Relaxed structures from a DFT study of the reaction SiH2* → SiH* + H* (decomposition of an adsorbed fragment; the group's H moves to a surface Si atom that is two bonds from its site) bridging the two atoms of one dimer (Si and Ge) on otherwise clean Si(001)-2×1

They can include metastable forms and reference structures, such as a clean host or a free molecule. Learned potentials proposed many of the starting structures, and made any amorphous part.

A slab (GeH34Si112), relaxed in r2SCAN+rVV10 with the first 64 atoms held:
147
Lattice="15.3748 0 0 0 15.3748 0 0 0 25" pbc="T T F"
H 1.922 0.789 6
H 5.766 0.789 6
H 9.609 0.789 6
H 13.453 0.789 6
H 1.922 3.055 6
H 5.766 3.055 6
H 9.609 3.055 6
H 13.453 3.055 6
H 1.922 4.633 6
H 5.766 4.633 6
H 9.609 4.633 6
H 13.453 4.633 6
H 1.922 6.899 6
H 5.766 6.899 6
H 9.609 6.899 6
H 13.453 6.899 6
H 1.922 8.476 6
H 5.766 8.476 6
H 9.609 8.476 6
H 13.453 8.476 6
H 1.922 10.742 6
H 5.766 10.742 6
H 9.609 10.742 6
H 13.453 10.742 6
H 1.922 12.32 6
H 5.766 12.32 6
H 9.609 12.32 6
H 13.453 12.32 6
H 1.922 14.586 6
H 5.766 14.586 6
H 9.609 14.586 6
H 13.453 14.586 6
Si 1.922 1.922 6.968
Si 5.766 1.922 6.968
Si 9.609 1.922 6.968
Si 13.453 1.922 6.968
Si 1.922 5.766 6.968
Si 5.766 5.766 6.968
Si 9.609 5.766 6.968
Si 13.453 5.766 6.968
Si 1.922 9.609 6.968
Si 5.766 9.609 6.968
Si 9.609 9.609 6.968
Si 13.453 9.609 6.968
Si 1.922 13.453 6.968
Si 5.766 13.453 6.968
Si 9.609 13.453 6.968
Si 13.453 13.453 6.968
Si 0 1.922 8.327
Si 3.844 1.922 8.327
Si 7.687 1.922 8.327
Si 11.531 1.922 8.327
Si 0 5.766 8.327
Si 3.844 5.766 8.327
Si 7.687 5.766 8.327
Si 11.531 5.766 8.327
Si 0 9.609 8.327
Si 3.844 9.609 8.327
Si 7.687 9.609 8.327
Si 11.531 9.609 8.327
Si 0 13.453 8.327
Si 3.844 13.453 8.327
Si 7.687 13.453 8.327
Si 11.531 13.453 8.327
Si 3.901 0.002 9.677
Si 7.671 0 9.685
Si 11.587 -0.001 9.688
Si 15.353 0 9.687
Si 3.863 3.842 9.683
Si 7.633 3.847 9.689
Si 11.543 3.845 9.689
Si 15.318 3.84 9.675
Si 3.904 7.686 9.678
Si 7.668 7.687 9.686
Si 11.578 7.688 9.69
Si 15.355 7.687 9.685
Si 3.863 11.532 9.682
Si 7.638 11.53 9.685
Si 11.557 11.531 9.68
Si 15.318 11.534 9.676
Si 1.95 0.001 10.939
Si 1.893 3.841 10.938
Si 1.951 7.686 10.938
Si 1.894 11.532 10.938
Si 9.598 11.525 10.945
Si 9.582 3.86 10.967
Si 9.625 7.692 10.965
Si 9.632 15.373 10.955
Si 5.786 0.008 11.128
Si 5.739 3.841 11.139
Si 13.434 3.828 11.125
Si 5.787 7.679 11.135
Si 13.474 7.685 11.136
Si 5.743 11.531 11.131
Si 13.437 11.541 11.13
Si 13.476 15.372 11.147
Si 1.922 1.921 12.266
Si 9.607 1.925 12.281
Si 1.927 5.763 12.263
Si 9.584 5.789 12.311
Si 1.925 9.609 12.264
Si 9.605 9.614 12.282
Si 9.637 13.44 12.269
Si 1.922 13.453 12.265
Si 5.764 1.92 12.548
Si 13.482 5.745 12.52
Si 5.767 5.755 12.548
Si 5.756 9.608 12.531
Si 13.472 9.618 12.527
Si 5.748 13.462 12.525
Si 13.453 1.921 12.554
Si 13.449 13.452 12.558
Si 3.737 1.814 13.802
Si 11.426 1.806 13.816
Si 0.109 2.027 13.803
Si 7.785 2.037 13.816
Si 0.116 5.648 13.799
Si 7.779 5.692 13.823
Si 11.467 5.761 13.771
Si 3.74 5.87 13.797
Si 3.739 9.499 13.797
Si 7.783 9.623 13.77
Si 11.444 9.635 13.757
Si 0.111 9.718 13.797
Si 0.107 13.345 13.8
Si 7.781 13.423 13.753
Si 11.416 13.524 13.807
Si 3.736 13.564 13.8
Si 8.715 0.033 14.538
Si 2.854 3.843 14.536
Si 0.989 7.684 14.528
Si 2.858 11.531 14.531
Si 0.997 15.372 14.533
Si 10.501 3.802 14.555
Si 10.807 11.554 14.918
Si 8.281 7.679 14.963
Si 8.421 11.53 15.001
Ge 10.931 7.704 15.054
Si 10.927 15.358 15.247
Si 3.221 0.001 15.264
Si 0.63 3.839 15.266
Si 8.285 3.856 15.255
Si 3.214 7.685 15.255
Si 0.635 11.531 15.257
H 7.875 11.557 16.387
Si 9.49 7.713 16.948
H 9.5 6.202 17.091

A slab (GeH36Si112), relaxed in r2SCAN+rVV10 with the first 64 atoms held:
149
Lattice="15.3748 0 0 0 15.3748 0 0 0 25" pbc="T T F"
H 1.922 0.789 6
H 5.766 0.789 6
H 9.609 0.789 6
H 13.453 0.789 6
H 1.922 3.055 6
H 5.766 3.055 6
H 9.609 3.055 6
H 13.453 3.055 6
H 1.922 4.633 6
H 5.766 4.633 6
H 9.609 4.633 6
H 13.453 4.633 6
H 1.922 6.899 6
H 5.766 6.899 6
H 9.609 6.899 6
H 13.453 6.899 6
H 1.922 8.476 6
H 5.766 8.476 6
H 9.609 8.476 6
H 13.453 8.476 6
H 1.922 10.742 6
H 5.766 10.742 6
H 9.609 10.742 6
H 13.453 10.742 6
H 1.922 12.32 6
H 5.766 12.32 6
H 9.609 12.32 6
H 13.453 12.32 6
H 1.922 14.586 6
H 5.766 14.586 6
H 9.609 14.586 6
H 13.453 14.586 6
Si 1.922 1.922 6.968
Si 5.766 1.922 6.968
Si 9.609 1.922 6.968
Si 13.453 1.922 6.968
Si 1.922 5.766 6.968
Si 5.766 5.766 6.968
Si 9.609 5.766 6.968
Si 13.453 5.766 6.968
Si 1.922 9.609 6.968
Si 5.766 9.609 6.968
Si 9.609 9.609 6.968
Si 13.453 9.609 6.968
Si 1.922 13.453 6.968
Si 5.766 13.453 6.968
Si 9.609 13.453 6.968
Si 13.453 13.453 6.968
Si 0 1.922 8.327
Si 3.844 1.922 8.327
Si 7.687 1.922 8.327
Si 11.531 1.922 8.327
Si 0 5.766 8.327
Si 3.844 5.766 8.327
Si 7.687 5.766 8.327
Si 11.531 5.766 8.327
Si 0 9.609 8.327
Si 3.844 9.609 8.327
Si 7.687 9.609 8.327
Si 11.531 9.609 8.327
Si 0 13.453 8.327
Si 3.844 13.453 8.327
Si 7.687 13.453 8.327
Si 11.531 13.453 8.327
Si 3.894 0 9.677
Si 7.652 -0.001 9.68
Si 11.566 0.001 9.694
Si 15.345 0.002 9.689
Si 3.873 3.841 9.689
Si 7.648 3.84 9.689
Si 11.568 3.843 9.676
Si 15.326 3.843 9.675
Si 3.895 7.688 9.677
Si 7.664 7.689 9.685
Si 11.569 7.687 9.696
Si 15.34 7.686 9.695
Si 3.874 11.533 9.689
Si 7.639 11.533 9.684
Si 11.565 11.531 9.672
Si 15.328 11.532 9.671
Si 1.944 0 10.94
Si 1.9 3.844 10.941
Si 9.617 3.843 10.943
Si 1.943 7.688 10.94
Si 1.901 11.531 10.938
Si 9.609 11.526 10.928
Si 9.611 7.696 10.971
Si 9.6 15.369 10.958
Si 13.459 0.008 11.145
Si 5.759 3.834 11.145
Si 13.448 3.844 11.127
Si 5.778 7.691 11.128
Si 5.755 11.539 11.149
Si 13.446 11.531 11.115
Si 5.772 15.371 11.133
Si 13.456 7.681 11.16
Si 1.922 1.922 12.268
Si 9.612 1.924 12.28
Si 1.92 5.767 12.268
Si 9.638 5.757 12.272
Si 1.921 9.61 12.266
Si 9.611 9.629 12.274
Si 9.579 13.436 12.258
Si 1.923 13.452 12.266
Si 13.453 1.935 12.55
Si 5.749 5.765 12.532
Si 5.76 9.608 12.542
Si 13.458 9.628 12.54
Si 13.468 13.447 12.525
Si 5.767 1.91 12.553
Si 13.443 5.743 12.56
Si 5.774 13.464 12.559
Si 11.43 13.421 13.746
Si 3.738 1.81 13.803
Si 7.792 1.803 13.818
Si 0.106 2.035 13.802
Si 11.432 2.039 13.818
Si 11.406 5.642 13.801
Si 0.102 5.653 13.801
Si 7.786 5.77 13.764
Si 3.734 5.878 13.804
Si 3.736 9.502 13.801
Si 7.801 9.644 13.768
Si 0.105 9.721 13.798
Si 11.419 9.667 13.768
Si 0.107 13.34 13.799
Si 7.814 13.512 13.801
Si 3.739 13.563 13.801
Si 0.978 0.001 14.533
Si 10.506 0.032 14.531
Si 2.862 3.843 14.535
Si 0.979 7.687 14.532
Si 2.852 11.533 14.534
Si 8.722 3.796 14.563
Si 8.406 7.699 14.912
Ge 10.947 7.671 14.975
Si 8.377 11.563 15.005
Si 10.782 11.554 15.02
Si 8.297 15.349 15.242
Si 0.64 3.845 15.26
Si 10.939 3.841 15.277
Si 3.204 7.692 15.262
Si 0.626 11.53 15.264
Si 3.201 15.373 15.258
H 7.849 11.543 16.4
H 11.344 11.579 16.401
Si 9.571 7.7 16.902
H 9.558 6.48 17.744
H 9.566 8.95 17.701

A slab (GeH34Si112), relaxed in r2SCAN+rVV10 with the first 64 atoms held:
147
Lattice="15.3748 0 0 0 15.3748 0 0 0 25" pbc="T T F"
H 1.922 0.789 6
H 5.766 0.789 6
H 9.609 0.789 6
H 13.453 0.789 6
H 1.922 3.055 6
H 5.766 3.055 6
H 9.609 3.055 6
H 13.453 3.055 6
H 1.922 4.633 6
H 5.766 4.633 6
H 9.609 4.633 6
H 13.453 4.633 6
H 1.922 6.899 6
H 5.766 6.899 6
H 9.609 6.899 6
H 13.453 6.899 6
H 1.922 8.476 6
H 5.766 8.476 6
H 9.609 8.476 6
H 13.453 8.476 6
H 1.922 10.742 6
H 5.766 10.742 6
H 9.609 10.742 6
H 13.453 10.742 6
H 1.922 12.32 6
H 5.766 12.32 6
H 9.609 12.32 6
H 13.453 12.32 6
H 1.922 14.586 6
H 5.766 14.586 6
H 9.609 14.586 6
H 13.453 14.586 6
Si 1.922 1.922 6.968
Si 5.766 1.922 6.968
Si 9.609 1.922 6.968
Si 13.453 1.922 6.968
Si 1.922 5.766 6.968
Si 5.766 5.766 6.968
Si 9.609 5.766 6.968
Si 13.453 5.766 6.968
Si 1.922 9.609 6.968
Si 5.766 9.609 6.968
Si 9.609 9.609 6.968
Si 13.453 9.609 6.968
Si 1.922 13.453 6.968
Si 5.766 13.453 6.968
Si 9.609 13.453 6.968
Si 13.453 13.453 6.968
Si 0 1.922 8.327
Si 3.844 1.922 8.327
Si 7.687 1.922 8.327
Si 11.531 1.922 8.327
Si 0 5.766 8.327
Si 3.844 5.766 8.327
Si 7.687 5.766 8.327
Si 11.531 5.766 8.327
Si 0 9.609 8.327
Si 3.844 9.609 8.327
Si 7.687 9.609 8.327
Si 11.531 9.609 8.327
Si 0 13.453 8.327
Si 3.844 13.453 8.327
Si 7.687 13.453 8.327
Si 11.531 13.453 8.327
Si 3.893 0 9.675
Si 7.65 -0.001 9.678
Si 11.566 0 9.694
Si 15.345 0.001 9.689
Si 3.872 3.84 9.687
Si 7.652 3.845 9.695
Si 11.563 3.847 9.683
Si 15.328 3.841 9.671
Si 3.891 7.687 9.673
Si 7.661 7.689 9.683
Si 11.568 7.686 9.696
Si 15.342 7.686 9.691
Si 3.876 11.533 9.688
Si 7.647 11.532 9.691
Si 11.564 11.53 9.675
Si 15.331 11.532 9.671
Si 1.944 0 10.94
Si 1.901 3.841 10.939
Si 1.942 7.687 10.938
Si 1.903 11.531 10.938
Si 9.615 11.531 10.947
Si 9.615 3.861 10.967
Si 9.608 7.698 10.968
Si 9.598 15.373 10.954
Si 13.46 0.004 11.146
Si 5.756 3.831 11.141
Si 13.452 3.837 11.121
Si 5.773 7.689 11.119
Si 5.756 11.54 11.147
Si 13.45 11.531 11.114
Si 5.77 15.372 11.129
Si 13.459 7.677 11.153
Si 1.922 1.921 12.268
Si 9.606 1.926 12.277
Si 1.92 5.765 12.263
Si 9.632 5.791 12.312
Si 1.923 9.609 12.263
Si 9.607 9.621 12.287
Si 9.575 13.446 12.273
Si 1.924 13.451 12.266
Si 13.454 1.93 12.548
Si 13.457 5.736 12.546
Si 5.74 5.764 12.519
Si 5.755 9.603 12.531
Si 13.469 9.623 12.528
Si 13.472 13.443 12.529
Si 5.766 1.907 12.55
Si 5.772 13.467 12.556
Si 3.739 1.807 13.802
Si 7.789 1.803 13.813
Si 0.106 2.032 13.801
Si 11.429 2.025 13.804
Si 0.107 5.648 13.799
Si 11.443 5.647 13.808
Si 7.748 5.794 13.783
Si 3.732 5.874 13.796
Si 3.738 9.499 13.796
Si 7.782 9.627 13.77
Si 11.444 9.638 13.765
Si 0.11 9.718 13.797
Si 0.111 13.338 13.8
Si 11.441 13.412 13.763
Si 7.802 13.517 13.805
Si 3.74 13.564 13.799
Si 0.982 -0.001 14.533
Si 10.507 0.02 14.535
Si 2.862 3.839 14.533
Si 0.984 7.683 14.528
Si 2.86 11.532 14.531
Si 8.699 3.811 14.55
Si 8.336 7.71 14.987
Ge 10.979 7.666 15.006
Si 10.746 11.527 14.955
Si 8.349 11.556 14.992
Si 10.916 3.834 15.244
Si 8.295 15.353 15.247
Si 0.64 3.841 15.261
Si 3.209 7.687 15.256
Si 0.636 11.527 15.262
Si 3.204 15.371 15.26
H 7.837 11.534 16.392
Si 9.584 7.693 16.942
H 9.558 6.183 17.087
